Relaxed structures: F-43m ZnSe(111)A on P-3m1 AgScSe2(10-10)

4 cells of ZnSe(111)A on 2 of AgScSe2(10-10), with [1-10] along [1-21-3]; the film is strained by −2.7% and −4.7% in the plane and +2.4% along its normal. The learned potential PET-MAD placed the film on the substrate, for up to three pairs of terminations. DFT then relaxed up to 6 Å on each side of the interface, with the rest of the substrate held and the rest of the film rigid, and the same atoms of each slab alone.

The interface (14 Ag, 14 Sc, 56 Se and 28 Zn atoms), relaxed in r2SCAN+rVV10:
112
Lattice="3.8851 6.591 0 -3.8851 6.591 0 0 0 60.48" pbc="T T F"
Se -1.942 8.192 7.074
Se 1.943 8.192 7.074
Sc -0.001 2.927 8.257
Ag -0.004 6.527 8.314
Sc -0.001 9.518 8.257
Ag -0.004 13.118 8.314
Se -1.944 4.685 9.169
Se 1.941 4.685 9.169
Se 0 1.694 10.553
Se 0 8.285 10.553
Ag -1.945 6.482 11.492
Ag 1.94 6.482 11.492
Sc -1.943 9.883 11.553
Sc 1.942 9.883 11.553
Se 0 4.833 12.665
Se 0 11.424 12.665
Se -1.942 8.349 13.787
Se 1.942 8.349 13.787
Ag 0 0 14.909
Sc 0 3.295 14.909
Ag 0 6.591 14.909
Sc 0 9.886 14.909
Se -1.942 4.833 16.03
Se 1.942 4.833 16.03
Se 0 1.758 17.152
Se 0 8.349 17.152
Sc -1.942 3.295 18.273
Sc 1.943 3.295 18.273
Ag -1.942 6.591 18.273
Ag 1.942 6.591 18.273
Se 0 4.833 19.395
Se 0 11.424 19.395
Se -1.942 8.349 20.516
Se 1.942 8.349 20.516
Ag 0 0 21.638
Sc 0 3.295 21.638
Ag 0 6.591 21.638
Sc 0 9.886 21.638
Se -1.942 4.833 22.759
Se 1.942 4.833 22.759
Se 0 1.758 23.881
Se 0 8.349 23.881
Ag -1.866 6.493 24.945
Sc -1.907 3.248 25.013
Sc 1.919 3.261 24.985
Ag 1.761 6.472 25.033
Se 0.001 11.414 26.188
Se 0 4.678 26.311
Se -1.845 8.222 27.087
Se 1.827 8.222 27.15
Sc -0.078 9.777 28.224
Ag -1.734 5.722 28.315
Sc 0.016 2.816 28.446
Ag 2.978 6.346 28.598
Se 1.879 4.328 29.734
Se -2.006 3.673 29.953
Se -3.024 7.498 30.075
Zn 2.038 4.195 32.118
Zn 0.053 0.831 32.267
Zn -1.967 4.21 32.275
Zn 0.002 7.491 32.9
Se 0.047 5.18 33.191
Se -1.971 8.648 33.301
Se 2.046 8.567 33.255
Se 0.008 11.832 33.255
Zn 0.052 5.226 35.655
Zn -1.894 8.548 35.71
Zn 2.003 8.534 35.686
Zn 0.047 11.825 35.676
Se 0.052 3.021 36.595
Se -1.891 6.316 36.595
Se 1.994 6.316 36.595
Se 0.052 9.612 36.595
Zn 0.052 3.04 39.029
Zn -1.891 6.335 39.029
Zn 1.994 6.335 39.029
Zn 0.052 9.631 39.029
Se 0.052 0.824 39.931
Se -1.891 4.119 39.931
Se 1.994 4.119 39.931
Se 0.052 7.415 39.931
Zn 0.052 0.843 42.366
Zn -1.891 4.138 42.366
Zn 1.994 4.138 42.366
Zn 0.052 7.434 42.366
Se 0.052 5.218 43.268
Se -1.891 8.513 43.268
Se 1.994 8.513 43.268
Se 0.052 11.809 43.268
Zn 0.052 5.237 45.703
Zn -1.891 8.532 45.703
Zn 1.994 8.532 45.703
Zn 0.052 11.828 45.703
Se 0.052 3.021 46.605
Se -1.891 6.316 46.605
Se 1.994 6.316 46.605
Se 0.052 9.612 46.605
Zn 0.063 3.025 49.032
Zn -1.895 6.309 49.039
Zn 1.99 6.292 49.033
Zn 0.03 9.617 49.033
Se 1.988 4.094 49.925
Se 0.031 0.809 49.95
Se -1.896 4.071 49.95
Se 0.063 7.4 49.951
Zn -1.902 4.501 52.329
Zn -3.457 7.169 52.32
Zn -0.339 7.169 52.319
Zn 1.983 4.09 52.357
Se 0.082 5.14 53.415
Se -1.898 8.521 53.425
Se 0 11.732 53.416

The strained slab of F-43m ZnSe(111)A alone (28 Se and 28 Zn atoms), relaxed in r2SCAN+rVV10:
56
Lattice="3.8851 6.591 0 -3.8851 6.591 0 0 0 36" pbc="T T F"
Se 0.054 3.061 6.551
Zn 0.054 1.087 8.101
Zn -1.674 4.045 8.104
Zn 1.781 4.044 8.107
Se 0.051 11.823 8.693
Zn 0.055 7.477 9.105
Se 0.053 5.201 9.398
Se -1.944 8.562 9.4
Se 2.051 8.566 9.399
Zn 0.053 11.818 11.501
Zn 0.054 5.232 11.787
Zn -1.889 8.527 11.787
Zn 1.998 8.526 11.786
Se 0.053 3.013 12.618
Se -1.889 6.309 12.618
Se 1.996 6.309 12.618
Se 0.053 9.604 12.618
Zn 0.053 3.032 15.053
Zn -1.889 6.328 15.053
Zn 1.996 6.328 15.053
Zn 0.053 9.623 15.053
Se 0.053 0.816 15.955
Se -1.889 4.112 15.955
Se 1.996 4.112 15.955
Se 0.053 7.407 15.955
Zn 0.053 0.835 18.39
Zn -1.889 4.131 18.39
Zn 1.996 4.131 18.39
Zn 0.053 7.426 18.39
Se 0.053 5.21 19.292
Se -1.889 8.506 19.292
Se 1.996 8.506 19.292
Se 0.053 11.801 19.292
Zn 0.053 5.229 21.726
Zn -1.889 8.525 21.726
Zn 1.996 8.525 21.726
Zn 0.053 11.82 21.726
Se 0.053 3.013 22.629
Se -1.889 6.309 22.629
Se 1.996 6.309 22.629
Se 0.053 9.604 22.629
Zn 0.065 3.018 25.056
Zn -1.893 6.302 25.063
Zn 1.992 6.285 25.057
Zn 0.031 9.61 25.056
Se 1.99 4.087 25.949
Se 0.033 0.801 25.974
Se -1.894 4.063 25.974
Se 0.065 7.393 25.975
Zn -3.455 7.161 28.344
Zn -0.337 7.162 28.343
Zn 1.985 4.083 28.381
Zn -1.9 4.493 28.353
Se 0.084 5.133 29.439
Se -1.897 8.514 29.449
Se 0.002 11.725 29.439

The interface (14 Ag, 14 Sc, 56 Se and 28 Zn atoms), relaxed in r2SCAN+rVV10:
112
Lattice="3.8851 6.591 0 -3.8851 6.591 0 0 0 60.48" pbc="T T F"
Se -1.942 8.192 6.992
Se 1.943 8.192 6.992
Sc -0.001 2.927 8.175
Ag -0.004 6.527 8.233
Sc -0.001 9.518 8.175
Ag -0.004 13.118 8.233
Se -1.944 4.685 9.087
Se 1.941 4.685 9.087
Se 0 1.694 10.471
Se 0 8.285 10.471
Ag -1.945 6.482 11.411
Ag 1.94 6.482 11.411
Sc -1.943 9.883 11.472
Sc 1.942 9.883 11.472
Se 0 4.833 12.584
Se 0 11.424 12.584
Se -1.942 8.349 13.706
Se 1.942 8.349 13.706
Ag 0 0 14.827
Sc 0 3.295 14.827
Ag 0 6.591 14.827
Sc 0 9.886 14.827
Se -1.942 4.833 15.949
Se 1.942 4.833 15.949
Se 0 1.758 17.07
Se 0 8.349 17.07
Sc -1.942 3.295 18.192
Sc 1.943 3.295 18.192
Ag -1.942 6.591 18.192
Ag 1.942 6.591 18.192
Se 0 4.833 19.313
Se 0 11.424 19.313
Se -1.942 8.349 20.435
Se 1.942 8.349 20.435
Ag 0 0 21.556
Sc 0 3.295 21.556
Ag 0 6.591 21.556
Sc 0 9.886 21.556
Se -1.942 4.833 22.678
Se 1.942 4.833 22.678
Se 0 1.758 23.799
Se 0 8.349 23.799
Sc -1.944 3.309 24.881
Sc 1.941 3.309 24.882
Ag -1.95 6.69 25.001
Ag 1.947 6.689 24.997
Se -0.003 4.901 25.914
Se -0.003 11.475 25.927
Se -1.949 8.47 27.284
Se 1.938 8.47 27.284
Ag -0.007 0.125 28.222
Sc -0.007 3.615 28.163
Sc -0.007 10.188 28.195
Ag -0.008 6.735 28.28
Se -1.95 5.015 29.263
Se 1.932 5.016 29.262
Zn -2.101 4.968 31.893
Zn 2.029 4.965 31.893
Zn -0.045 1.416 32.218
Se 1.665 7.249 32.274
Se -1.754 7.254 32.273
Se -0.035 10.151 32.294
Se -0.037 3.806 32.375
Zn -1.969 7.126 34.703
Zn 1.881 7.124 34.704
Zn -0.04 10.414 34.703
Zn -0.04 3.822 34.827
Se -0.043 12.641 35.633
Se -0.044 6.054 35.676
Se -1.967 9.332 35.679
Se 1.886 9.331 35.679
Zn -0.042 6.055 38.093
Zn -1.985 9.351 38.093
Zn 1.9 9.351 38.093
Zn -0.042 12.646 38.093
Se -0.042 1.68 38.996
Se -1.985 4.976 38.996
Se 1.9 4.976 38.996
Se -0.042 8.271 38.996
Zn -0.042 1.661 41.43
Zn -1.985 4.957 41.43
Zn 1.9 4.957 41.43
Zn -0.042 8.252 41.43
Se -0.042 3.877 42.333
Se -1.985 7.173 42.333
Se 1.9 7.173 42.333
Se -0.042 10.468 42.333
Zn -0.042 3.858 44.767
Zn -1.985 7.154 44.767
Zn 1.9 7.154 44.767
Zn -0.042 10.449 44.767
Se -0.042 6.074 45.67
Se -1.985 9.37 45.67
Se 1.9 9.37 45.67
Se -0.042 12.665 45.67
Zn -0.042 6.055 48.104
Zn -1.985 9.351 48.104
Zn 1.9 9.351 48.104
Zn -0.042 12.646 48.104
Se -1.985 4.981 48.781
Se -0.046 1.681 49.07
Se 1.899 4.978 49.072
Se -0.04 8.273 49.069
Zn -1.992 4.997 51.068
Zn -0.188 1.607 51.56
Zn 1.891 5.138 51.564
Zn 0.093 8.208 51.559
Se -0.105 3.928 52.371
Se -1.988 7.168 52.377
Se 0.007 10.527 52.372
Se 1.891 7.199 52.708
Zn -1.987 5.002 53.463

The strained slab of F-43m ZnSe(111)A alone (28 Se and 28 Zn atoms), relaxed in r2SCAN+rVV10:
56
Lattice="3.8851 6.591 0 -3.8851 6.591 0 0 0 34.56" pbc="T T F"
Zn -0.061 1.405 6.648
Zn -2.149 4.965 6.649
Zn 2.031 4.971 6.649
Se -1.77 7.236 6.729
Se 1.648 7.24 6.727
Se -0.061 10.115 6.733
Se -0.058 3.798 6.787
Zn -1.982 7.116 9.166
Zn 1.876 7.116 9.165
Zn -0.052 10.391 9.168
Zn -0.052 3.813 9.259
Se -0.053 6.04 10.123
Se -1.987 9.321 10.124
Se 1.882 9.321 10.123
Se -0.053 12.622 10.084
Zn -0.048 6.037 12.542
Zn -1.991 9.333 12.542
Zn 1.894 9.333 12.542
Zn -0.048 12.628 12.542
Se -0.048 1.662 13.445
Se -1.991 4.957 13.445
Se 1.894 4.958 13.445
Se -0.048 8.253 13.445
Zn -0.048 1.643 15.879
Zn -1.991 4.939 15.879
Zn 1.894 4.939 15.879
Zn -0.048 8.234 15.879
Se -0.048 3.859 16.782
Se -1.991 7.154 16.782
Se 1.894 7.154 16.782
Se -0.048 10.45 16.782
Zn -0.048 3.84 19.216
Zn -1.991 7.136 19.216
Zn 1.894 7.136 19.216
Zn -0.048 10.431 19.216
Se -0.048 6.056 20.119
Se -1.991 9.351 20.119
Se 1.894 9.351 20.119
Se -0.048 12.647 20.119
Zn -0.048 6.037 22.553
Zn -1.991 9.333 22.553
Zn 1.894 9.333 22.553
Zn -0.048 12.628 22.553
Se -1.991 4.962 23.229
Se -0.052 1.663 23.519
Se 1.893 4.96 23.521
Se -0.046 8.254 23.518
Zn -1.998 4.979 25.516
Zn -0.194 1.589 26.009
Zn 1.885 5.12 26.013
Zn 0.087 8.189 26.007
Se -0.111 3.909 26.82
Se -1.994 7.149 26.825
Se 0.001 10.509 26.82
Se 1.885 7.181 27.156
Zn -1.993 4.983 27.912
